Relaxed structures from a DFT study of In on Si's site at the C core of the basal 90° Shockley partial in SiC (P63mc)

They can include metastable forms and reference structures, such as a clean host or a free molecule. Learned potentials proposed many of the starting structures, and made any amorphous part.

The defect in the dipole's cell (C448InSi447, charge +1, net moment 2 μB), relaxed in r2SCAN:
896
Lattice="19.5527 -20.1928 -1.5565 17.7566 20.1928 1.5522 0 0 12.3107" pbc="T T T"
C 8.896 -5.511 -0.071
C 17.574 -17.965 -0.011
Si 19.367 -17.339 -0.005
C 19.451 -15.448 -0.007
Si 15.939 -14.794 -0.009
Si 21.24 -14.82 -0.007
C 15.969 -12.907 -0.01
C 21.282 -12.918 -0.01
Si 14.206 -12.276 -0.012
Si 19.511 -12.287 -0.01
Si 24.849 -12.3 -0.016
C 14.206 -10.406 -0.014
C 19.521 -10.396 -0.011
C 24.863 -10.39 -0.012
Si 12.43 -9.795 -0.016
Si 17.743 -9.767 -0.011
Si 23.082 -9.752 -0.011
Si 28.432 -9.757 -0.014
C 12.415 -7.924 -0.022
C 17.723 -7.875 -0.012
C 23.076 -7.841 -0.009
C 28.442 -7.827 -0.008
Si 8.886 -7.358 -0.038
Si 14.177 -7.293 -0.016
Si 19.491 -7.242 -0.01
Si 24.858 -7.197 -0.008
Si 30.235 -7.206 -0.016
C 14.141 -5.422 -0.014
C 19.441 -5.352 -0.009
C 24.831 -5.284 -0.003
C 30.261 -5.287 -0.02
Si 10.657 -4.902 -0.029
Si 5.412 -4.816 -0.025
Si 15.882 -4.756 -0.01
Si 21.204 -4.707 -0.009
Si 32.082 -4.692 -0.01
Si 26.62 -4.622 0.03
C 10.687 -3.076 -0.029
C 5.494 -2.926 -0.022
C 15.79 -2.865 -0.003
C 21.092 -2.811 -0.012
C 32.162 -2.784 -0.015
Si 14.005 -2.271 -0.002
Si 3.793 -2.239 0.012
Si 19.271 -2.2 -0.007
Si 24.649 -2.122 0.011
Si 30.376 -2.115 -0.027
C 13.811 -0.381 0.015
C 19.064 -0.314 -0.004
C 36.003 -0.303 -0.002
C 26.568 -2.684 0.087
C 4.059 -0.343 0.076
Si 12.01 0.194 0.053
Si 5.923 0.257 0.111
Si 27.183 0.545 0.354
In 9.299 0.244 1.045
C 8.103 -3.01 1.336
Si 8.044 -4.87 1.446
Si 25.069 0.537 1.417
C 20.225 -17.979 1.537
Si 22.033 -17.357 1.542
C 22.115 -15.462 1.534
C 16.803 -15.433 1.529
Si 18.583 -14.807 1.53
Si 23.915 -14.842 1.528
C 13.325 -12.885 1.528
C 18.622 -12.913 1.529
C 23.951 -12.931 1.526
Si 16.856 -12.282 1.528
Si 22.176 -12.291 1.528
C 11.549 -10.414 1.525
C 16.861 -10.401 1.527
C 22.19 -10.391 1.529
C 27.538 -10.399 1.525
Si 9.773 -9.81 1.522
Si 15.086 -9.78 1.526
Si 20.408 -9.761 1.529
Si 25.759 -9.749 1.527
C 9.767 -7.948 1.509
C 15.067 -7.9 1.524
C 20.393 -7.861 1.529
C 25.762 -7.827 1.53
Si 11.534 -7.333 1.523
Si 16.827 -7.26 1.528
Si 22.167 -7.225 1.53
Si 27.549 -7.188 1.535
C 11.517 -5.475 1.526
C 6.266 -5.449 1.512
C 16.779 -5.376 1.53
C 22.122 -5.329 1.531
C 27.557 -5.266 1.546
Si 13.258 -4.809 1.526
Si 18.531 -4.729 1.531
Si 23.893 -4.677 1.533
Si 29.384 -4.659 1.533
C 2.891 -2.868 1.542
C 13.199 -2.933 1.538
C 18.421 -2.835 1.533
C 23.781 -2.781 1.534
C 29.453 -2.759 1.533
Si 6.392 -2.374 1.514
Si 11.432 -2.36 1.52
Si 16.618 -2.222 1.539
Si 21.942 -2.177 1.532
Si 33.115 -2.177 1.529
C 21.701 -0.293 1.529
C 33.351 -0.282 1.507
Si 19.896 0.328 1.538
Si 35.159 0.338 1.529
Si 29.928 0.402 1.519
C 14.377 2.17 1.548
C 19.726 2.22 1.54
C 8.884 2.316 1.459
Si 10.721 2.789 1.53
Si 16.148 2.818 1.544
Si 21.466 2.868 1.539
Si 31.859 2.897 1.544
C 5.242 4.708 1.541
C 10.687 4.688 1.535
C 16.064 4.709 1.542
C 21.395 4.749 1.544
C 31.919 4.779 1.544
Si 7.048 5.333 1.515
Si 12.467 5.324 1.541
Si 17.833 5.354 1.542
Si 23.143 5.406 1.55
Si 28.425 5.46 1.547
C 7.072 7.249 1.53
C 12.444 7.234 1.541
C 17.796 7.249 1.543
C 23.117 7.282 1.546
C 28.425 7.32 1.542
Si 10.653 7.861 1.539
Si 16.01 7.868 1.543
Si 21.339 7.888 1.544
Si 26.65 7.916 1.546
C 10.657 9.779 1.543
C 16.006 9.764 1.544
C 21.328 9.765 1.542
C 26.644 9.774 1.536
Si 14.229 10.402 1.544
Si 19.557 10.396 1.543
Si 24.867 10.382 1.539
C 24.867 12.248 1.533
C 14.252 12.31 1.547
C 19.572 12.287 1.545
Si 16.041 12.929 1.547
Si 21.348 12.898 1.541
C 21.391 14.781 1.543
Si 27.659 -2.102 1.601
C 11.288 -0.525 1.584
C 1.343 -0.315 1.554
C 16.403 -0.336 1.556
Si 3.15 0.309 1.572
Si 14.577 0.275 1.579
C 3.345 2.199 1.556
C 30.082 2.289 1.557
C 24.914 2.383 1.551
Si 5.17 2.809 1.554
Si 26.663 2.997 1.598
C 26.664 4.846 1.571
C 16.096 14.825 1.55
Si 17.893 15.449 1.55
C 18.003 17.347 1.558
Si 16.255 17.993 1.554
C 28.154 -0.242 1.718
C 6.764 -0.535 1.808
C 8.132 -0.599 2.662
Si 8.815 -2.384 2.916
Si 8.884 -7.342 3.042
C 8.88 -5.482 3.016
Si 10.624 -4.845 3.048
Si 24.685 -2.125 3.044
C 30.8 -0.25 3.018
C 24.413 -0.239 3.002
Si 22.551 0.363 3.049
Si 7.912 2.786 3.002
C 17.57 -17.965 3.068
Si 19.363 -17.339 3.073
C 19.448 -15.448 3.07
Si 15.949 -14.782 3.069
Si 21.238 -14.819 3.071
C 15.976 -12.9 3.068
C 21.28 -12.918 3.068
Si 14.208 -12.278 3.068
Si 19.51 -12.287 3.068
Si 24.85 -12.301 3.064
C 14.207 -10.409 3.066
C 19.52 -10.396 3.068
C 24.864 -10.391 3.066
Si 12.433 -9.799 3.063
Si 17.742 -9.768 3.067
Si 23.082 -9.752 3.067
Si 28.433 -9.756 3.067
C 12.421 -7.933 3.058
C 17.722 -7.877 3.067
C 23.077 -7.842 3.068
C 28.442 -7.826 3.075
Si 14.178 -7.292 3.063
Si 19.49 -7.243 3.068
Si 24.858 -7.199 3.069
Si 30.236 -7.206 3.076
C 14.142 -5.42 3.065
C 19.439 -5.353 3.07
C 24.833 -5.287 3.069
C 30.263 -5.287 3.085
Si 5.416 -4.816 3.063
Si 15.88 -4.752 3.069
Si 21.202 -4.709 3.07
Si 32.088 -4.699 3.075
Si 26.622 -4.624 3.074
C 10.582 -2.956 3.054
C 5.507 -2.933 3.069
C 15.782 -2.859 3.077
C 21.087 -2.815 3.07
C 32.179 -2.8 3.08
C 26.574 -2.688 3.075
Si 13.991 -2.257 3.081
Si 3.79 -2.245 3.08
Si 19.269 -2.201 3.073
Si 30.408 -2.12 3.071
C 13.719 -0.373 3.14
C 3.971 -0.344 3.114
C 19.057 -0.316 3.072
C 35.996 -0.302 3.077
Si 0.501 0.323 3.096
Si 17.252 0.309 3.084
Si 32.559 0.367 3.057
C 11.643 2.109 3.081
C 6.053 2.152 3.083
C 17.07 2.202 3.08
C 22.355 2.247 3.08
C 32.705 2.256 3.079
C 27.526 2.375 3.145
Si 13.441 2.774 3.086
Si 18.822 2.843 3.077
Si 24.068 2.933 3.101
Si 34.484 2.873 3.079
Si 29.277 3.001 3.09
C 7.934 4.692 3.052
C 13.371 4.678 3.08
C 18.739 4.729 3.08
C 24.03 4.8 3.099
C 29.298 4.848 3.082
Si 9.751 5.297 3.072
Si 15.152 5.332 3.082
Si 20.497 5.375 3.082
Si 25.78 5.447 3.105
Si 31.07 5.437 3.082
C 9.755 7.223 3.079
C 15.12 7.237 3.082
C 20.462 7.262 3.082
C 25.769 7.31 3.089
Si 7.974 7.875 3.075
Si 13.332 7.862 3.083
Si 18.68 7.878 3.081
Si 23.992 7.904 3.084
Si 29.31 7.918 3.081
C 13.332 9.77 3.084
C 18.671 9.765 3.082
C 23.983 9.769 3.079
Si 11.553 10.421 3.083
Si 16.898 10.398 3.083
Si 22.211 10.392 3.08
C 11.569 12.346 3.086
C 16.919 12.298 3.085
C 22.22 12.273 3.079
Si 18.7 12.918 3.084
Si 23.995 12.871 3.072
Si 13.367 12.95 3.085
C 18.755 14.809 3.087
C 13.412 14.853 3.086
Si 20.541 15.428 3.085
Si 15.223 15.466 3.088
C 15.326 17.367 3.09
Si 18.912 17.98 3.096
Si 11.825 0.199 3.17
Si 5.755 0.269 3.179
Si 27.864 0.569 3.43
Si 8.305 0.243 4.363
C 8.056 -3.02 4.505
Si 29.981 0.542 4.488
C 8.773 2.102 4.517
C 20.223 -17.978 4.612
Si 22.03 -17.355 4.618
C 22.112 -15.461 4.609
C 16.801 -15.435 4.608
Si 18.582 -14.808 4.61
Si 23.912 -14.841 4.605
C 13.322 -12.892 4.607
C 18.621 -12.913 4.608
C 23.949 -12.931 4.602
Si 16.856 -12.282 4.608
Si 22.175 -12.291 4.606
C 11.55 -10.414 4.602
C 16.86 -10.4 4.607
C 22.19 -10.391 4.606
C 27.539 -10.401 4.603
Si 9.773 -9.81 4.596
Si 15.086 -9.778 4.605
Si 20.409 -9.76 4.606
Si 25.76 -9.749 4.605
C 9.767 -7.948 4.581
C 15.066 -7.897 4.604
C 20.395 -7.86 4.607
C 25.761 -7.826 4.609
Si 11.532 -7.329 4.588
Si 16.827 -7.259 4.605
Si 22.17 -7.222 4.607
Si 27.545 -7.179 4.614
C 6.257 -5.465 4.596
C 11.513 -5.467 4.58
C 16.778 -5.375 4.608
C 22.129 -5.324 4.608
C 27.535 -5.242 4.625
Si 8.023 -4.877 4.559
Si 13.253 -4.805 4.6
Si 18.53 -4.728 4.609
Si 23.905 -4.67 4.607
Si 29.34 -4.61 4.61
C 2.892 -2.863 4.62
C 13.188 -2.925 4.609
C 18.419 -2.835 4.612
C 23.815 -2.765 4.599
C 29.337 -2.631 4.606
Si 11.419 -2.373 4.62
Si 6.377 -2.298 4.617
Si 16.618 -2.22 4.615
Si 21.955 -2.175 4.603
Si 33.127 -2.177 4.61
C 1.353 -0.316 4.643
C 16.417 -0.334 4.623
C 21.706 -0.293 4.582
C 33.354 -0.283 4.608
Si 14.604 0.283 4.637
Si 19.897 0.329 4.602
Si 35.158 0.339 4.619
Si 25.117 0.394 4.594
C 3.357 2.193 4.643
C 14.394 2.177 4.62
C 19.722 2.22 4.615
C 24.958 2.286 4.63
C 30.135 2.387 4.622
Si 10.674 2.683 4.6
Si 5.188 2.797 4.643
Si 16.158 2.823 4.618
Si 21.46 2.868 4.616
Si 31.891 2.938 4.62
C 10.648 4.622 4.612
C 5.247 4.701 4.625
C 16.07 4.712 4.619
C 21.393 4.751 4.62
C 26.662 4.833 4.647
C 31.937 4.806 4.62
Si 7.052 5.323 4.604
Si 12.447 5.295 4.617
Si 17.837 5.356 4.619
Si 23.138 5.418 4.626
Si 28.425 5.449 4.63
C 7.073 7.243 4.614
C 12.433 7.217 4.619
C 17.798 7.251 4.62
C 23.114 7.29 4.623
C 28.425 7.314 4.622
Si 10.651 7.86 4.617
Si 16.011 7.869 4.62
Si 21.337 7.891 4.621
Si 26.65 7.915 4.625
C 10.657 9.778 4.621
C 16.006 9.765 4.621
C 21.327 9.767 4.619
C 26.643 9.772 4.614
Si 14.23 10.405 4.622
Si 19.556 10.397 4.621
Si 24.868 10.384 4.616
C 14.251 12.313 4.624
C 19.572 12.288 4.622
C 24.868 12.254 4.61
Si 16.041 12.93 4.624
Si 21.348 12.899 4.62
C 16.096 14.826 4.626
C 21.393 14.782 4.621
Si 17.893 15.451 4.627
C 18.003 17.35 4.633
Si 16.252 17.994 4.631
Si 27.386 -2.073 4.668
C 6.559 -0.394 4.728
Si 3.171 0.302 4.675
Si 26.666 2.978 4.671
C 11.023 -0.541 4.824
C 26.896 -0.234 4.781
C 9.483 -0.554 5.518
Si 8.977 -2.389 5.973
C 17.573 -17.965 6.145
C 19.45 -15.449 6.148
Si 15.939 -14.794 6.146
Si 21.238 -14.82 6.149
C 15.969 -12.907 6.145
C 21.28 -12.919 6.145
Si 14.206 -12.276 6.144
Si 19.51 -12.287 6.146
Si 24.85 -12.303 6.14
C 14.205 -10.406 6.142
C 19.52 -10.396 6.145
C 24.864 -10.392 6.144
Si 12.43 -9.794 6.14
Si 17.743 -9.767 6.144
Si 23.083 -9.753 6.145
Si 28.434 -9.756 6.141
C 12.415 -7.922 6.134
C 17.724 -7.875 6.144
C 23.077 -7.842 6.146
C 28.443 -7.827 6.147
Si 8.885 -7.357 6.119
Si 14.175 -7.287 6.141
Si 19.492 -7.242 6.145
Si 24.858 -7.198 6.148
Si 30.236 -7.206 6.14
C 8.893 -5.51 6.092
C 14.136 -5.411 6.143
C 19.441 -5.352 6.146
C 30.261 -5.286 6.135
Si 10.648 -4.892 6.133
Si 5.408 -4.815 6.134
Si 15.879 -4.752 6.146
Si 21.204 -4.707 6.146
Si 32.083 -4.692 6.145
C 10.656 -3.061 6.141
C 5.484 -2.93 6.136
C 21.093 -2.811 6.143
C 32.162 -2.784 6.14
Si 19.272 -2.199 6.148
Si 30.376 -2.114 6.128
C 24.255 -0.26 6.105
C 30.641 -0.22 6.082
Si 22.495 0.356 6.132
Si 32.501 0.373 6.128
C 11.685 2.119 6.14
Si 7.942 2.739 6.107
C 7.949 4.659 6.135
Si 9.755 5.287 6.149
Si 19.366 -17.34 6.151
C 24.831 -5.284 6.152
Si 26.62 -4.622 6.185
C 15.781 -2.861 6.153
C 26.568 -2.684 6.242
Si 13.994 -2.259 6.153
Si 3.785 -2.238 6.169
Si 24.65 -2.123 6.167
C 13.79 -0.37 6.177
C 4.033 -0.343 6.236
C 19.066 -0.314 6.151
C 36.003 -0.304 6.153
Si 11.991 0.223 6.214
Si 0.495 0.324 6.172
Si 17.25 0.31 6.162
C 6.085 2.15 6.197
C 17.069 2.203 6.16
C 22.348 2.247 6.152
C 32.695 2.256 6.157
C 27.514 2.355 6.222
Si 13.462 2.792 6.151
Si 18.823 2.842 6.157
Si 24.064 2.937 6.152
Si 34.48 2.87 6.16
Si 29.269 2.953 6.176
C 13.379 4.687 6.156
C 18.74 4.729 6.159
C 24.028 4.802 6.158
C 29.292 4.82 6.168
Si 15.156 5.337 6.156
Si 20.497 5.374 6.16
Si 25.78 5.445 6.178
Si 31.063 5.427 6.16
C 9.755 7.216 6.154
C 15.122 7.239 6.158
C 20.462 7.262 6.16
C 25.768 7.308 6.165
Si 7.975 7.873 6.152
Si 13.332 7.859 6.157
Si 18.681 7.878 6.159
Si 23.992 7.904 6.162
Si 29.31 7.919 6.159
C 13.333 9.766 6.159
C 18.671 9.765 6.16
C 23.983 9.769 6.156
Si 11.556 10.416 6.16
Si 16.898 10.398 6.16
Si 22.21 10.39 6.158
C 11.575 12.335 6.164
C 16.919 12.298 6.162
C 22.217 12.269 6.157
Si 13.37 12.948 6.165
Si 18.7 12.918 6.162
Si 23.991 12.863 6.152
C 13.418 14.849 6.168
C 18.754 14.81 6.164
Si 20.541 15.431 6.163
Si 15.226 15.465 6.167
C 15.333 17.365 6.17
Si 18.913 17.98 6.175
Si 5.899 0.252 6.305
Si 27.183 0.545 6.509
Si 9.41 0.207 7.348
C 8.072 -3.026 7.516
Si 8.032 -4.877 7.611
Si 25.069 0.537 7.573
C 8.965 2.104 7.575
C 20.224 -17.979 7.693
Si 22.032 -17.358 7.697
C 22.113 -15.462 7.689
C 16.803 -15.433 7.684
Si 18.582 -14.807 7.685
Si 23.912 -14.844 7.682
C 13.325 -12.886 7.683
C 18.621 -12.912 7.684
C 23.949 -12.933 7.68
Si 16.856 -12.282 7.683
Si 22.175 -12.292 7.683
C 11.55 -10.415 7.68
C 16.861 -10.401 7.682
C 22.19 -10.391 7.684
C 27.54 -10.4 7.679
Si 9.774 -9.811 7.676
Si 15.086 -9.78 7.681
Si 20.408 -9.761 7.684
Si 25.76 -9.75 7.682
C 9.768 -7.95 7.663
C 15.067 -7.899 7.677
C 20.393 -7.861 7.684
C 25.762 -7.827 7.686
Si 11.533 -7.33 7.678
Si 16.828 -7.26 7.682
Si 22.168 -7.225 7.685
Si 27.549 -7.188 7.69
C 6.258 -5.458 7.669
C 11.514 -5.47 7.68
C 16.779 -5.375 7.683
C 22.122 -5.329 7.686
C 27.558 -5.266 7.701
Si 13.247 -4.793 7.681
Si 18.532 -4.728 7.685
Si 23.894 -4.677 7.688
Si 29.385 -4.659 7.688
C 2.885 -2.871 7.699
C 13.174 -2.902 7.691
C 18.422 -2.835 7.686
C 23.782 -2.781 7.69
C 29.453 -2.758 7.689
Si 6.369 -2.362 7.677
Si 11.4 -2.318 7.676
Si 16.62 -2.219 7.691
Si 21.943 -2.177 7.687
Si 33.116 -2.177 7.685
C 11.159 -0.426 7.738
C 1.336 -0.316 7.713
C 16.406 -0.333 7.706
C 21.703 -0.293 7.684
C 33.351 -0.282 7.662
Si 3.142 0.305 7.733
Si 14.584 0.281 7.728
Si 19.898 0.329 7.693
Si 35.159 0.338 7.685
Si 29.929 0.402 7.674
C 3.344 2.197 7.714
C 14.383 2.176 7.702
C 19.726 2.22 7.696
C 30.082 2.289 7.712
C 24.914 2.383 7.706
Si 5.173 2.804 7.711
Si 10.753 2.758 7.673
Si 16.152 2.821 7.699
Si 21.466 2.868 7.695
Si 31.859 2.897 7.7
C 5.242 4.705 7.699
C 10.685 4.662 7.689
C 16.066 4.711 7.697
C 21.395 4.75 7.699
C 26.664 4.846 7.726
C 31.919 4.779 7.699
Si 7.051 5.318 7.671
Si 12.467 5.316 7.696
Si 17.835 5.355 7.697
Si 23.144 5.406 7.705
Si 28.425 5.46 7.703
C 7.073 7.24 7.686
C 12.442 7.228 7.697
C 17.797 7.25 7.698
C 23.117 7.282 7.701
C 28.425 7.32 7.697
Si 10.653 7.856 7.695
Si 16.011 7.869 7.698
Si 21.339 7.888 7.699
Si 26.65 7.916 7.702
C 10.658 9.776 7.698
C 16.006 9.765 7.699
C 21.328 9.765 7.697
C 26.643 9.774 7.691
Si 14.229 10.402 7.7
Si 19.557 10.396 7.698
Si 24.867 10.382 7.694
C 24.867 12.248 7.689
C 14.252 12.31 7.703
C 19.571 12.286 7.7
Si 16.041 12.929 7.702
Si 21.347 12.898 7.697
C 16.096 14.825 7.705
C 21.388 14.78 7.698
Si 17.893 15.449 7.705
C 18.003 17.347 7.711
Si 16.255 17.993 7.709
Si 27.659 -2.102 7.756
Si 26.662 2.997 7.753
C 6.719 -0.521 7.903
C 28.154 -0.242 7.873
C 8.235 -0.516 8.577
Si 8.808 -2.347 9.064
Si 7.937 2.73 9.137
C 17.569 -17.964 9.224
Si 19.363 -17.339 9.228
C 19.448 -15.447 9.226
Si 15.949 -14.782 9.224
Si 21.237 -14.819 9.225
C 15.976 -12.9 9.223
C 21.28 -12.918 9.223
Si 14.208 -12.279 9.223
Si 19.51 -12.287 9.223
Si 24.85 -12.301 9.215
C 14.208 -10.409 9.22
C 19.52 -10.396 9.223
C 24.864 -10.391 9.221
Si 12.433 -9.799 9.217
Si 17.742 -9.768 9.222
Si 23.083 -9.752 9.222
Si 28.433 -9.756 9.221
C 12.422 -7.934 9.21
C 17.723 -7.877 9.221
C 23.077 -7.842 9.224
C 28.443 -7.826 9.23
Si 8.885 -7.348 9.196
Si 14.178 -7.291 9.214
Si 19.491 -7.243 9.223
Si 24.858 -7.199 9.224
Si 30.236 -7.206 9.231
C 8.882 -5.492 9.168
C 14.143 -5.417 9.212
C 19.44 -5.353 9.224
C 24.833 -5.287 9.224
C 30.263 -5.287 9.24
Si 5.409 -4.821 9.218
Si 10.62 -4.838 9.198
Si 15.882 -4.752 9.221
Si 21.202 -4.709 9.224
Si 32.088 -4.699 9.231
Si 26.622 -4.624 9.23
C 5.492 -2.942 9.226
C 10.577 -2.946 9.203
C 15.786 -2.859 9.226
C 21.088 -2.815 9.225
C 32.179 -2.8 9.235
C 26.574 -2.688 9.231
Si 13.998 -2.256 9.23
Si 3.783 -2.249 9.238
Si 19.27 -2.201 9.227
Si 24.685 -2.125 9.199
Si 30.408 -2.12 9.227
C 19.058 -0.316 9.226
C 30.799 -0.25 9.173
C 35.995 -0.302 9.235
C 24.413 -0.239 9.158
Si 17.254 0.31 9.236
Si 22.551 0.363 9.205
Si 32.559 0.367 9.212
C 6.062 2.132 9.232
C 11.663 2.113 9.241
C 17.07 2.202 9.236
C 22.355 2.247 9.235
C 32.705 2.256 9.234
Si 13.451 2.78 9.244
Si 18.822 2.843 9.233
Si 34.484 2.873 9.235
Si 29.277 3.001 9.246
C 7.947 4.653 9.186
C 13.374 4.68 9.237
C 18.739 4.729 9.236
C 29.298 4.848 9.237
Si 9.755 5.283 9.223
Si 15.154 5.334 9.238
Si 20.497 5.374 9.237
Si 31.07 5.436 9.237
C 9.755 7.213 9.232
C 15.12 7.238 9.237
C 20.462 7.262 9.237
C 25.769 7.31 9.244
Si 7.976 7.873 9.225
Si 13.331 7.86 9.238
Si 18.681 7.878 9.237
Si 23.992 7.904 9.239
Si 29.31 7.918 9.236
C 13.331 9.768 9.239
C 18.671 9.764 9.237
C 23.983 9.768 9.233
Si 11.553 10.42 9.237
Si 16.897 10.398 9.238
Si 22.21 10.39 9.235
C 11.569 12.346 9.241
C 16.918 12.297 9.24
C 22.217 12.27 9.235
Si 18.699 12.917 9.24
Si 23.991 12.867 9.228
Si 13.367 12.95 9.24
C 18.752 14.808 9.243
C 13.412 14.853 9.242
Si 20.538 15.426 9.24
Si 15.223 15.466 9.244
C 15.326 17.366 9.246
C 13.728 -0.372 9.279
C 3.969 -0.349 9.275
Si 5.764 0.238 9.308
Si 11.861 0.205 9.319
Si 0.499 0.323 9.254
C 27.525 2.375 9.3
Si 24.068 2.933 9.256
C 24.03 4.8 9.254
Si 25.78 5.447 9.26
Si 18.909 17.979 9.253
Si 27.864 0.569 9.585
Si 8.351 0.211 10.373
C 8.043 -3.046 10.628
Si 29.98 0.542 10.644
C 9.768 -7.951 10.736
Si 11.533 -7.331 10.739
C 6.253 -5.474 10.75
C 11.517 -5.47 10.728
Si 8.017 -4.89 10.7
C 21.705 -0.293 10.738
Si 25.117 0.393 10.75
C 8.784 2.091 10.674
Si 7.052 5.322 10.739
C 20.224 -17.977 10.766
Si 22.031 -17.354 10.771
C 22.114 -15.46 10.763
C 16.801 -15.435 10.763
Si 18.582 -14.808 10.765
Si 23.914 -14.841 10.756
C 13.322 -12.892 10.762
C 18.622 -12.913 10.763
C 23.951 -12.931 10.755
Si 16.857 -12.282 10.763
Si 22.176 -12.291 10.76
C 11.55 -10.415 10.756
C 16.861 -10.4 10.762
C 22.19 -10.391 10.761
C 27.537 -10.401 10.756
Si 9.774 -9.812 10.752
Si 15.086 -9.779 10.758
Si 20.408 -9.76 10.762
Si 25.759 -9.749 10.76
C 15.067 -7.898 10.755
C 20.394 -7.859 10.762
C 25.761 -7.825 10.764
Si 16.827 -7.26 10.759
Si 22.17 -7.222 10.763
Si 27.544 -7.179 10.769
C 16.779 -5.376 10.761
C 22.128 -5.324 10.763
C 27.535 -5.242 10.78
Si 13.263 -4.814 10.752
Si 18.531 -4.729 10.763
Si 23.905 -4.67 10.762
Si 29.34 -4.61 10.765
C 2.891 -2.865 10.779
C 13.215 -2.942 10.756
C 18.421 -2.836 10.765
C 23.815 -2.765 10.755
C 29.336 -2.631 10.761
Si 11.458 -2.388 10.756
Si 6.383 -2.311 10.76
Si 16.621 -2.222 10.767
Si 21.954 -2.176 10.758
Si 33.127 -2.177 10.766
Si 27.386 -2.073 10.824
C 1.355 -0.316 10.802
C 16.42 -0.335 10.774
C 33.353 -0.283 10.764
Si 3.175 0.302 10.826
Si 14.609 0.28 10.786
Si 19.895 0.328 10.758
Si 35.157 0.339 10.775
C 3.359 2.192 10.795
C 14.392 2.174 10.78
C 19.721 2.219 10.771
C 24.958 2.286 10.785
C 30.135 2.387 10.777
Si 10.677 2.679 10.756
Si 5.191 2.789 10.786
Si 16.156 2.822 10.777
Si 21.46 2.867 10.772
Si 31.891 2.938 10.775
Si 26.666 2.978 10.827
C 10.649 4.62 10.769
C 5.248 4.695 10.774
C 16.069 4.711 10.775
C 21.392 4.75 10.776
C 26.662 4.833 10.802
C 31.937 4.806 10.775
Si 12.447 5.294 10.773
Si 17.836 5.355 10.775
Si 23.138 5.417 10.781
Si 28.425 5.449 10.786
C 7.073 7.243 10.757
C 12.433 7.217 10.774
C 17.798 7.25 10.776
C 23.114 7.289 10.778
C 28.425 7.313 10.777
Si 10.651 7.859 10.771
Si 16.011 7.869 10.776
Si 21.337 7.89 10.776
Si 26.651 7.914 10.78
C 10.657 9.778 10.775
C 16.006 9.765 10.777
C 21.326 9.765 10.774
C 26.644 9.771 10.769
Si 14.229 10.404 10.777
Si 19.556 10.396 10.776
Si 24.868 10.382 10.771
C 14.251 12.313 10.779
C 19.57 12.286 10.777
C 24.868 12.25 10.765
Si 16.041 12.929 10.779
Si 21.346 12.896 10.775
C 16.095 14.826 10.782
C 21.387 14.778 10.776
Si 17.892 15.45 10.783
C 18.001 17.35 10.79
Si 16.252 17.994 10.788
C 11.102 -0.563 10.92
C 6.619 -0.412 10.852
C 26.896 -0.234 10.937
C 9.572 -0.687 11.352
Si 9.018 -2.41 12.045
C 30.641 -0.22 12.238
C 24.254 -0.26 12.261
Si 0.495 0.325 12.327
Si 17.246 0.308 12.319
Si 22.494 0.356 12.287
Si 32.501 0.374 12.283
C 11.66 2.103 12.31
C 6.085 2.151 12.347
C 17.067 2.201 12.317
C 22.348 2.247 12.307
C 32.695 2.256 12.312
Si 7.923 2.789 12.252
Si 13.449 2.784 12.312
Si 18.822 2.84 12.313
Si 24.064 2.937 12.307
Si 34.48 2.87 12.316
Si 29.269 2.953 12.331
C 7.937 4.696 12.27
C 13.374 4.683 12.313
C 18.739 4.727 12.314
C 24.028 4.801 12.314
C 29.292 4.82 12.323
Si 9.752 5.298 12.3
Si 15.154 5.334 12.312
Si 20.497 5.373 12.315
Si 25.78 5.445 12.334
Si 31.063 5.427 12.316
C 9.756 7.223 12.308
C 15.121 7.237 12.313
C 20.462 7.261 12.315
C 25.769 7.308 12.321
Si 7.974 7.873 12.302
Si 13.333 7.861 12.311
Si 18.68 7.877 12.315
Si 23.992 7.903 12.317
Si 29.31 7.919 12.314
C 13.333 9.768 12.314
C 18.671 9.764 12.315
C 23.983 9.768 12.311
Si 11.555 10.416 12.315
Si 16.897 10.398 12.316
Si 22.209 10.388 12.313
C 11.575 12.335 12.319
C 16.918 12.298 12.318
C 22.215 12.266 12.312
Si 13.37 12.948 12.32
Si 18.7 12.918 12.317
Si 23.989 12.858 12.306
C 13.417 14.849 12.323
C 18.753 14.809 12.32
Si 20.54 15.429 12.319
Si 15.226 15.465 12.322
C 15.332 17.365 12.327
Si 18.912 17.98 12.333
C 27.514 2.355 12.378
